Relaxed structures: Fm-3m Ag(110) on I4/mcm W5Si3(110)

6 cells of Ag(110) on 2 of W5Si3(110), with [1-1-2] along [001]; the film is strained by −1.5% and −4.0% in the plane and +3.2% along its normal. The learned potential PET-MAD placed the film on the substrate, for up to three pairs of terminations. DFT then relaxed up to 6 Å on each side of the interface, with the rest of the substrate held and the rest of the film rigid, and the same atoms of each slab alone.

The interface (Ag48Si24W40), relaxed in r2SCAN+rVV10:
112
Lattice="4.9253 0 0 0 13.57 0 0 0 38.4" pbc="T T F"
Si 1.227 0.006 6.753
Si 3.688 0.001 6.759
Si 1.225 6.786 6.759
Si 3.69 6.791 6.753
W 0.001 2.028 7.865
Si 2.46 3.393 7.854
W 4.921 4.762 7.867
W 2.464 8.813 7.865
Si 4.923 10.178 7.854
W 2.458 11.547 7.867
W 2.463 1.05 8.811
W 2.463 5.735 8.811
W 0 7.835 8.811
W 0.001 12.52 8.811
Si 0.001 1.096 10.197
W 1.231 3.393 10.243
W 3.695 3.393 10.241
Si 0.003 5.688 10.197
Si 2.463 7.881 10.197
W 1.232 10.178 10.241
W 3.693 10.178 10.243
Si 2.466 12.473 10.197
W 2.463 0.999 11.563
W 2.466 5.784 11.563
W 0.001 7.784 11.563
W 0.003 12.569 11.563
Si 2.463 3.393 12.481
Si 0 10.178 12.481
W 0 2.029 12.593
W 0 4.756 12.593
W 2.463 8.814 12.593
W 2.463 11.541 12.593
Si 1.231 0 13.597
Si 3.694 0 13.597
Si 1.231 6.785 13.597
Si 3.694 6.785 13.597
W 2.461 2.013 14.626
W 2.464 4.761 14.605
W 4.923 8.815 14.618
W 4.922 11.551 14.632
Si 0.005 3.389 14.696
Si 2.459 10.182 14.704
W 0.004 5.767 15.638
W 2.47 7.806 15.63
W 2.452 12.556 15.646
W 4.922 1.01 15.657
Si 2.455 1.084 17.005
W 1.23 3.392 16.973
W 3.706 3.395 16.966
Si 2.469 5.698 16.958
Si 0.019 7.875 16.984
W 1.226 10.173 16.989
W 3.682 10.181 16.99
Si 4.9 12.479 17.021
W 2.498 7.833 18.309
W 2.421 12.501 18.337
W 4.92 1.026 18.391
W 0.002 5.781 18.387
W 2.477 4.723 19.209
W 2.498 2.105 19.254
W 4.863 8.869 19.262
W 0.019 11.461 19.302
Si 0.018 3.412 19.383
Si 2.431 10.158 19.422
Ag 1.483 6.998 20.697
Ag 3.382 13.38 20.75
Ag 0.683 1.28 21.29
Ag 4.007 5.854 21.317
Ag 2.284 3.572 21.651
Ag 0.989 9.535 21.793
Ag 3.543 10.84 21.768
Ag 1.152 12.341 22.406
Ag 3.32 8.169 22.703
Ag 3.044 1.248 22.945
Ag 4.738 3.524 22.936
Ag 1.515 5.808 23.047
Ag 3.869 12.484 24.144
Ag 2.239 10.327 24.25
Ag 0.608 1.163 24.26
Ag 3.952 5.82 24.334
Ag 0.683 8.104 24.273
Ag 2.262 3.493 24.454
Ag 4.714 10.315 25.748
Ag 1.433 12.541 25.73
Ag 3.102 1.188 25.805
Ag 4.728 3.491 25.818
Ag 3.107 8.06 25.751
Ag 1.451 5.799 25.857
Ag 0.626 1.243 27.271
Ag 2.268 3.505 27.271
Ag 3.91 5.766 27.271
Ag 0.626 8.028 27.271
Ag 2.268 10.29 27.271
Ag 3.91 12.551 27.271
Ag 3.093 1.249 28.748
Ag 4.734 3.51 28.748
Ag 1.451 5.772 28.748
Ag 3.093 8.034 28.748
Ag 4.734 10.295 28.748
Ag 1.451 12.557 28.748
Ag 0.627 1.247 30.274
Ag 2.268 3.509 30.274
Ag 3.91 5.77 30.274
Ag 0.627 8.032 30.274
Ag 2.268 10.294 30.274
Ag 3.91 12.555 30.274
Ag 3.088 1.248 31.677
Ag 4.73 3.509 31.677
Ag 1.446 5.771 31.677
Ag 3.088 8.033 31.677
Ag 4.73 10.294 31.677
Ag 1.446 12.556 31.677

The strained slab of Fm-3m Ag(110) alone (Ag48), relaxed in r2SCAN+rVV10:
48
Lattice="4.9253 0 0 0 13.57 0 0 0 24" pbc="T T F"
Ag 0.617 1.25 6.847
Ag 2.258 3.511 6.847
Ag 3.9 5.773 6.847
Ag 0.617 8.034 6.847
Ag 2.258 10.296 6.847
Ag 3.9 12.558 6.847
Ag 3.08 1.248 8.252
Ag 4.722 3.51 8.252
Ag 1.438 5.772 8.252
Ag 3.08 8.033 8.252
Ag 4.722 10.295 8.252
Ag 1.438 12.557 8.252
Ag 0.618 1.247 9.776
Ag 2.26 3.509 9.776
Ag 3.902 5.771 9.776
Ag 0.618 8.032 9.776
Ag 2.26 10.294 9.776
Ag 3.902 12.556 9.776
Ag 3.08 1.246 11.253
Ag 4.722 3.507 11.253
Ag 1.439 5.769 11.253
Ag 3.08 8.031 11.253
Ag 4.722 10.292 11.253
Ag 1.439 12.554 11.253
Ag 0.617 1.244 12.747
Ag 2.259 3.505 12.747
Ag 3.901 5.767 12.747
Ag 0.617 8.029 12.747
Ag 2.259 10.29 12.747
Ag 3.901 12.552 12.747
Ag 3.083 1.249 14.224
Ag 4.725 3.511 14.224
Ag 1.441 5.773 14.224
Ag 3.083 8.034 14.224
Ag 4.725 10.296 14.224
Ag 1.441 12.558 14.224
Ag 0.617 1.248 15.749
Ag 2.259 3.509 15.749
Ag 3.901 5.771 15.749
Ag 0.617 8.033 15.749
Ag 2.259 10.294 15.749
Ag 3.901 12.556 15.749
Ag 3.079 1.248 17.153
Ag 4.721 3.51 17.153
Ag 1.437 5.771 17.153
Ag 3.079 8.033 17.153
Ag 4.721 10.295 17.153
Ag 1.437 12.556 17.153

The interface (Ag48Si24W40), relaxed in r2SCAN+rVV10:
112
Lattice="4.9253 0 0 0 13.57 0 0 0 38.4" pbc="T T F"
Si 1.232 0.001 6.637
Si 3.695 6.786 6.637
Si 2.467 3.392 7.583
Si 0.005 10.177 7.583
W 0.03 2.014 7.691
W 4.89 4.77 7.692
W 2.493 8.799 7.691
W 2.427 11.555 7.692
W 2.559 1.022 8.575
W 2.37 5.763 8.576
W 0.097 7.807 8.575
W 4.833 12.548 8.576
Si 0.02 1.097 9.986
W 1.239 3.382 9.998
W 3.691 3.404 10.002
Si 4.91 5.69 9.986
Si 2.482 7.882 9.986
W 1.228 10.189 10.002
W 3.702 10.167 9.998
Si 2.448 12.475 9.986
W 2.462 1.002 11.328
W 2.466 5.783 11.328
W 0 7.787 11.328
W 0.003 12.568 11.328
Si 2.463 3.393 12.248
Si 0 10.178 12.248
W 0 2.029 12.361
W 0 4.756 12.361
W 2.463 8.814 12.361
W 2.463 11.541 12.361
Si 1.231 0 13.365
Si 3.694 0 13.365
Si 1.231 6.785 13.365
Si 3.694 6.785 13.365
W 2.463 2.029 14.369
W 2.463 4.756 14.369
W 0 8.814 14.369
W 0 11.541 14.369
Si 0.008 3.381 14.471
Si 2.456 10.182 14.469
W 0.002 0.995 15.431
W 0 5.761 15.406
W 2.461 7.799 15.399
W 2.461 12.56 15.424
W 1.219 3.391 16.749
W 3.695 3.406 16.733
Si 2.446 5.688 16.726
Si 4.925 7.865 16.711
W 1.237 10.161 16.742
W 3.686 10.163 16.728
Si 2.458 1.085 16.777
Si 0.011 12.462 16.789
W 4.922 1.061 18.158
W 4.901 5.795 18.176
W 2.499 7.77 18.158
W 2.457 12.499 18.177
W 2.478 2.12 19.046
W 2.479 4.772 19.006
W 4.923 8.806 18.965
Si 4.894 3.45 19.134
Si 2.465 10.104 19.119
W 4.885 11.446 19.075
Si 3.635 0.077 20.198
Si 1.3 6.794 20.212
Ag 1.13 13.56 20.525
Ag 3.814 6.975 20.859
Ag 2.784 11.486 21.331
Ag 0.872 2.556 21.436
Ag 0.909 9.399 21.459
Ag 2.546 4.671 21.702
Ag 1.677 7.076 22.842
Ag 0.202 11.692 22.784
Ag 3.466 2.43 22.911
Ag 3.443 9.252 22.862
Ag 0.056 4.821 22.978
Ag 1.903 0.257 23.071
Ag 2.678 11.525 24.347
Ag 0.972 2.541 24.384
Ag 4.197 7.067 24.386
Ag 0.955 9.342 24.367
Ag 4.325 0.244 24.452
Ag 2.569 4.804 24.479
Ag 1.823 0.252 25.912
Ag 3.434 2.52 25.884
Ag 0.135 4.796 25.921
Ag 1.756 7.076 25.865
Ag 3.429 9.313 25.898
Ag 0.178 11.56 25.874
Ag 4.255 0.265 27.375
Ag 0.972 2.527 27.375
Ag 2.614 4.788 27.375
Ag 4.255 7.05 27.375
Ag 0.972 9.312 27.375
Ag 2.614 11.573 27.375
Ag 1.796 0.271 28.852
Ag 3.438 2.532 28.852
Ag 0.155 4.794 28.852
Ag 1.796 7.056 28.852
Ag 3.438 9.317 28.852
Ag 0.155 11.579 28.852
Ag 4.256 0.269 30.378
Ag 0.972 2.531 30.378
Ag 2.614 4.792 30.378
Ag 4.256 7.054 30.378
Ag 0.972 9.316 30.378
Ag 2.614 11.577 30.378
Ag 1.792 0.27 31.781
Ag 3.434 2.531 31.781
Ag 0.15 4.793 31.781
Ag 1.792 7.055 31.781
Ag 3.434 9.316 31.781
Ag 0.15 11.578 31.781

The interface (Ag48Si24W40), relaxed in r2SCAN+rVV10:
112
Lattice="4.9253 0 0 0 13.57 0 0 0 38.4" pbc="T T F"
Si 2.461 3.393 6.863
Si 4.924 10.178 6.863
W 0.002 2.128 7.106
W 0.001 4.659 7.106
W 2.465 8.913 7.106
W 2.463 11.444 7.106
W 2.466 1.084 7.944
W 2.466 5.706 7.941
W 0.003 7.869 7.944
W 0.004 12.491 7.941
Si 4.925 1.072 9.325
W 1.244 3.392 9.31
W 3.686 3.394 9.308
Si 0.004 5.714 9.322
Si 2.462 7.857 9.325
W 1.223 10.179 9.308
W 3.707 10.177 9.31
Si 2.467 12.499 9.322
W 2.465 1.014 10.643
W 2.465 5.771 10.644
W 0.002 7.799 10.643
W 0.003 12.556 10.644
Si 2.462 3.392 11.588
Si 0 10.177 11.588
W 0.001 2.033 11.683
W 0 4.754 11.682
W 2.463 8.818 11.683
W 2.463 11.539 11.682
Si 1.231 0 12.687
Si 3.694 0 12.687
Si 1.231 6.785 12.687
Si 3.694 6.785 12.687
W 2.463 2.029 13.691
W 2.463 4.756 13.691
W 0 8.814 13.691
W 0 11.541 13.691
Si 0 3.393 13.803
Si 2.463 10.178 13.803
W 0.003 1.001 14.716
W 0.003 5.789 14.717
W 2.459 7.78 14.717
W 2.46 12.567 14.717
Si 2.472 1.111 16.067
W 1.224 3.397 16.087
W 3.701 3.39 16.079
Si 2.477 5.678 16.087
Si 4.912 7.889 16.086
W 1.24 10.172 16.091
W 3.688 10.177 16.081
Si 4.917 12.455 16.071
W 0.02 1.038 17.412
W 0.016 5.724 17.445
W 2.448 7.844 17.447
W 2.444 12.529 17.416
W 2.453 2.038 18.403
W 2.457 4.711 18.428
W 0.009 8.852 18.426
W 0.008 11.533 18.413
Si 4.894 3.382 18.491
Si 2.499 10.185 18.494
Si 3.696 0.012 19.393
Si 3.696 6.783 19.371
Si 1.236 6.778 19.498
Si 1.236 0.002 19.556
Ag 1.429 3.284 20.843
Ag 1.05 10.235 20.83
Ag 2.785 5.616 21.335
Ag 4.659 7.88 21.348
Ag 2.868 12.279 21.313
Ag 4.611 1.182 21.359
Ag 2.112 1.096 22.679
Ag 3.715 3.375 22.678
Ag 0.413 5.568 22.72
Ag 2.108 7.919 22.721
Ag 3.73 10.113 22.691
Ag 0.441 12.372 22.687
Ag 1.266 3.335 24.111
Ag 1.26 10.14 24.128
Ag 4.55 1.089 24.201
Ag 2.89 5.612 24.208
Ag 4.557 7.867 24.213
Ag 2.912 12.391 24.19
Ag 2.082 1.091 25.663
Ag 3.728 3.345 25.67
Ag 0.447 5.594 25.677
Ag 2.079 7.88 25.68
Ag 3.722 10.134 25.675
Ag 0.449 12.387 25.665
Ag 4.547 1.084 27.146
Ag 1.264 3.346 27.146
Ag 2.905 5.608 27.146
Ag 4.547 7.869 27.146
Ag 1.264 10.131 27.146
Ag 2.905 12.393 27.146
Ag 2.088 1.09 28.623
Ag 3.73 3.352 28.623
Ag 0.446 5.613 28.623
Ag 2.088 7.875 28.623
Ag 3.73 10.137 28.623
Ag 0.446 12.398 28.623
Ag 4.547 1.088 30.149
Ag 1.264 3.35 30.149
Ag 2.905 5.612 30.149
Ag 4.547 7.873 30.149
Ag 1.264 10.135 30.149
Ag 2.905 12.397 30.149
Ag 2.084 1.089 31.552
Ag 3.725 3.351 31.552
Ag 0.442 5.612 31.552
Ag 2.084 7.874 31.552
Ag 3.725 10.136 31.552
Ag 0.442 12.397 31.552
